Relaxed structures: Pnma Nb2C(100) on Pmc21 ScAlN2(100) [wurtzite (11-20)]

2 cells of Nb2C(100) on 1 of ScAlN2(100), with [001] along [001]; the film is strained by −0.6% and −4.2% in the plane and +1.8% along its normal. The learned potential PET-MAD placed the film on the substrate, for up to three pairs of terminations. DFT then relaxed up to 6 Å on each side of the interface, with the rest of the substrate held and the rest of the film rigid, and the same atoms of each slab alone.

The interface (12 Al, 12 C, 24 N, 24 Nb and 12 Sc atoms), relaxed in r2SCAN+rVV10:
84
Lattice="4.9339 0 0 0 5.9155 0 0 0 50.4" pbc="T T F"
Sc 2.434 1.011 7.471
Sc 4.901 4.91 7.472
N 4.542 0.983 7.606
N 2.078 4.938 7.606
N 1.951 2.125 9.108
N 4.422 3.794 9.108
Al 2.521 3.933 9.15
Al 0.052 1.985 9.15
Sc 2.454 1.039 10.811
N 4.621 1.086 10.837
N 2.154 4.832 10.837
Sc 4.924 4.878 10.813
Al 0.092 2.013 12.475
N 1.97 2.132 12.475
N 4.437 3.784 12.475
Al 2.559 3.903 12.475
Sc 2.464 1.038 14.136
N 4.626 1.085 14.136
N 2.159 4.83 14.136
Sc 4.931 4.878 14.136
Al 0.092 2.013 15.797
N 1.97 2.132 15.797
N 4.437 3.784 15.797
Al 2.559 3.903 15.797
Sc 2.464 1.038 17.457
N 4.626 1.085 17.457
N 2.159 4.83 17.457
Sc 4.931 4.878 17.457
Al 0.092 2.013 19.118
N 1.97 2.132 19.118
N 4.437 3.784 19.118
Al 2.559 3.903 19.118
Sc 2.464 1.038 20.779
N 4.626 1.085 20.779
N 2.159 4.83 20.779
Sc 4.931 4.878 20.779
Al 0.101 2.027 22.42
N 1.987 2.116 22.447
Al 2.553 3.889 22.392
N 4.439 3.815 22.492
N 4.635 1.077 24.029
N 2.071 4.843 23.975
Sc 2.466 1.014 24.128
Sc 4.856 4.891 24.212
Al 2.42 3.918 25.512
Al 0.101 1.94 25.714
N 1.922 2.179 25.708
N 4.26 3.763 25.992
Nb 3.038 1.975 27.492
Nb 3.538 4.921 27.691
C 2.079 0.474 28.425
C 2.076 3.52 28.448
Nb 0.813 1.985 29.269
Nb 0.857 4.965 29.345
Nb 3.3 0.542 30.397
Nb 3.311 3.474 30.384
C 4.608 2.009 31.226
C 4.59 4.968 31.25
Nb 0.96 0.535 32.087
Nb 0.958 3.488 32.09
Nb 3.449 2.01 33.139
Nb 3.449 4.968 33.139
C 4.729 0.536 34.003
C 4.729 3.494 34.003
Nb 1.068 2.015 34.891
Nb 1.068 4.973 34.891
Nb 3.537 0.54 35.932
Nb 3.537 3.498 35.932
C 2.265 2.015 36.82
C 2.265 4.973 36.82
Nb 0.983 0.527 37.684
Nb 0.983 3.485 37.684
Nb 3.445 2.009 38.718
Nb 3.445 4.967 38.718
C 2.168 0.531 39.561
C 2.168 3.489 39.561
Nb 0.882 2.009 40.412
Nb 0.882 4.967 40.412
Nb 3.304 0.53 41.513
Nb 3.304 3.487 41.513
C 4.577 2.009 42.399
C 4.577 4.967 42.399
Nb 0.93 0.528 42.999
Nb 0.93 3.486 42.999

The strained slab of Pnma Nb2C(100) alone (12 C and 24 Nb atoms), relaxed in r2SCAN+rVV10:
36
Lattice="4.9339 0 0 0 5.9155 0 0 0 28.8" pbc="T T F"
Nb 3.385 2.084 6.76
Nb 3.385 5.042 6.76
C 2.075 0.605 7.361
C 2.075 3.563 7.361
Nb 0.831 2.084 8.259
Nb 0.831 5.042 8.259
Nb 3.299 0.606 9.38
Nb 3.299 3.564 9.38
C 4.599 2.085 10.226
C 4.599 5.043 10.226
Nb 0.946 0.606 11.082
Nb 0.946 3.564 11.082
Nb 3.442 2.083 12.128
Nb 3.442 5.041 12.128
C 4.722 0.609 12.992
C 4.722 3.567 12.992
Nb 1.062 2.087 13.88
Nb 1.062 5.045 13.88
Nb 3.53 0.612 14.921
Nb 3.53 3.57 14.921
C 2.258 2.088 15.809
C 2.258 5.045 15.809
Nb 0.977 0.6 16.673
Nb 0.977 3.557 16.673
Nb 3.438 2.082 17.707
Nb 3.438 5.04 17.707
C 2.161 0.604 18.55
C 2.161 3.561 18.55
Nb 0.875 2.082 19.401
Nb 0.875 5.039 19.401
Nb 3.298 0.602 20.502
Nb 3.298 3.56 20.502
C 4.57 2.081 21.388
C 4.57 5.039 21.388
Nb 0.924 0.601 21.988
Nb 0.924 3.559 21.988

The interface (12 Al, 12 C, 24 N, 24 Nb and 12 Sc atoms), relaxed in r2SCAN+rVV10:
84
Lattice="4.9339 0 0 0 5.9155 0 0 0 50.4" pbc="T T F"
Sc 2.434 1.011 7.462
Sc 4.901 4.91 7.463
N 4.542 0.983 7.597
N 2.078 4.938 7.598
Al 0.052 1.985 9.142
N 1.951 2.125 9.1
N 4.422 3.794 9.1
Al 2.521 3.933 9.141
Sc 2.454 1.039 10.802
N 4.621 1.086 10.828
N 2.154 4.832 10.829
Sc 4.924 4.878 10.804
Al 0.092 2.013 12.466
N 1.97 2.132 12.466
N 4.437 3.784 12.466
Al 2.559 3.903 12.466
Sc 2.464 1.038 14.127
N 4.626 1.085 14.127
N 2.159 4.83 14.127
Sc 4.931 4.878 14.127
Al 0.092 2.013 15.788
N 1.97 2.132 15.788
N 4.437 3.784 15.788
Al 2.559 3.903 15.788
Sc 2.464 1.038 17.449
N 4.626 1.085 17.449
N 2.159 4.83 17.449
Sc 4.931 4.878 17.449
Al 0.092 2.013 19.11
N 1.97 2.132 19.11
N 4.437 3.784 19.11
Al 2.559 3.903 19.11
Sc 2.464 1.038 20.771
N 4.626 1.085 20.771
N 2.159 4.83 20.771
Sc 4.931 4.878 20.771
Al 0.099 2.028 22.407
N 1.984 2.117 22.441
Al 2.55 3.89 22.386
N 4.436 3.815 22.481
N 4.629 1.081 24.014
N 2.067 4.849 23.971
Sc 2.462 1.021 24.126
Sc 4.848 4.892 24.2
Al 2.406 3.945 25.528
Al 0.089 1.946 25.688
N 1.913 2.189 25.716
N 4.263 3.763 25.971
Nb 3.04 1.981 27.464
Nb 3.572 4.918 27.684
C 2.128 0.477 28.462
C 2.127 3.526 28.485
Nb 0.869 1.993 29.32
Nb 0.882 4.967 29.353
Nb 3.314 0.536 30.391
Nb 3.319 3.471 30.383
C 1.987 2.006 31.205
C 2.01 4.964 31.216
Nb 0.717 0.532 32.098
Nb 0.722 3.485 32.099
Nb 3.18 2.003 33.144
Nb 3.18 4.961 33.144
C 4.454 0.528 34.032
C 4.454 3.486 34.032
Nb 0.801 2.013 34.895
Nb 0.801 4.971 34.895
Nb 3.279 0.546 35.921
Nb 3.279 3.504 35.921
C 4.559 2.03 36.785
C 4.559 4.988 36.785
Nb 0.899 0.551 37.674
Nb 0.899 3.509 37.674
Nb 3.365 2.03 38.713
Nb 3.365 4.988 38.713
C 2.097 0.551 39.601
C 2.097 3.509 39.601
Nb 0.771 2.03 40.402
Nb 0.771 4.988 40.402
Nb 3.22 0.549 41.505
Nb 3.22 3.507 41.505
C 1.951 2.029 42.377
C 1.951 4.987 42.377
Nb 0.666 0.551 43.008
Nb 0.666 3.509 43.008

The strained slab of Pnma Nb2C(100) alone (12 C and 24 Nb atoms), relaxed in r2SCAN+rVV10:
36
Lattice="4.9339 0 0 0 5.9155 0 0 0 28.8" pbc="T T F"
Nb 3.457 2.094 6.776
Nb 3.457 5.052 6.776
C 2.153 0.616 7.383
C 2.153 3.574 7.383
Nb 0.902 2.095 8.283
Nb 0.902 5.052 8.283
Nb 3.312 0.615 9.39
Nb 3.312 3.573 9.39
C 1.991 2.095 10.219
C 1.991 5.053 10.219
Nb 0.713 0.617 11.086
Nb 0.713 3.575 11.086
Nb 3.184 2.093 12.136
Nb 3.184 5.051 12.136
C 4.459 0.618 13.024
C 4.459 3.576 13.024
Nb 0.805 2.103 13.887
Nb 0.805 5.061 13.887
Nb 3.284 0.636 14.913
Nb 3.284 3.594 14.913
C 4.564 2.12 15.777
C 4.564 5.078 15.777
Nb 0.903 0.641 16.665
Nb 0.903 3.599 16.665
Nb 3.369 2.12 17.705
Nb 3.369 5.077 17.705
C 2.102 0.641 18.593
C 2.102 3.599 18.593
Nb 0.775 2.12 19.394
Nb 0.775 5.078 19.394
Nb 3.225 0.639 20.497
Nb 3.225 3.597 20.497
C 1.956 2.119 21.369
C 1.956 5.077 21.369
Nb 0.671 0.641 22
Nb 0.671 3.599 22

The interface (12 Al, 12 C, 24 N, 24 Nb and 12 Sc atoms), relaxed in r2SCAN+rVV10:
84
Lattice="4.9339 0 0 0 5.9155 0 0 0 50.4" pbc="T T F"
N 1.918 2.082 7.507
N 4.385 3.836 7.507
Al 0.166 2.229 7.815
Al 2.633 3.689 7.816
Sc 2.455 1.004 9.124
Sc 4.923 4.914 9.125
N 4.599 1.103 9.21
N 2.132 4.816 9.21
N 1.971 2.114 10.813
N 4.437 3.802 10.813
Al 0.088 2.025 10.865
Al 2.554 3.891 10.864
Sc 2.464 1.038 12.492
N 4.626 1.085 12.492
N 2.159 4.83 12.492
Sc 4.931 4.878 12.492
Al 0.092 2.013 14.153
N 1.97 2.132 14.153
N 4.437 3.784 14.153
Al 2.559 3.903 14.153
Sc 2.464 1.038 15.814
N 4.626 1.085 15.814
N 2.159 4.83 15.814
Sc 4.931 4.878 15.814
Al 0.092 2.013 17.475
N 1.97 2.132 17.475
N 4.437 3.784 17.475
Al 2.559 3.903 17.475
Sc 2.464 1.038 19.136
N 4.626 1.085 19.136
N 2.159 4.83 19.136
Sc 4.931 4.878 19.136
Al 0.092 2.013 20.797
N 1.97 2.132 20.797
N 4.437 3.784 20.797
Al 2.559 3.903 20.797
Sc 2.466 0.995 22.417
N 4.617 1.039 22.392
N 2.14 4.797 22.471
Sc 4.909 4.838 22.522
Al 0.107 1.943 24.028
N 1.973 2.061 24.086
Al 2.512 3.834 24.09
N 4.408 3.693 24.174
N 4.675 0.862 25.544
Sc 2.603 0.977 25.706
N 2.247 4.746 25.803
Sc 4.386 4.643 26.026
Nb 0.547 1.404 27.377
Nb 1.449 4.343 27.684
C 4.63 2.972 28.28
C 4.676 5.781 28.364
Nb 3.252 1.427 29.127
Nb 3.447 4.367 29.354
Nb 0.895 2.878 30.315
Nb 0.904 5.873 30.302
C 2.206 1.422 31.142
C 2.173 4.374 31.192
Nb 3.48 2.886 32.026
Nb 3.483 5.866 32.022
Nb 1.035 1.417 33.063
Nb 1.035 4.375 33.063
C 2.315 2.901 33.927
C 2.315 5.859 33.927
Nb 3.589 1.422 34.815
Nb 3.589 4.38 34.815
Nb 1.124 2.905 35.856
Nb 1.124 5.862 35.856
C 4.785 1.422 36.745
C 4.785 4.38 36.745
Nb 3.504 2.892 37.608
Nb 3.504 5.85 37.608
Nb 1.032 1.417 38.642
Nb 1.032 4.374 38.642
C 4.688 2.896 39.485
C 4.688 5.854 39.485
Nb 3.403 1.416 40.336
Nb 3.403 4.374 40.336
Nb 0.891 2.895 41.437
Nb 0.891 5.852 41.437
C 2.164 1.416 42.323
C 2.164 4.374 42.323
Nb 3.451 2.893 42.923
Nb 3.451 5.851 42.923
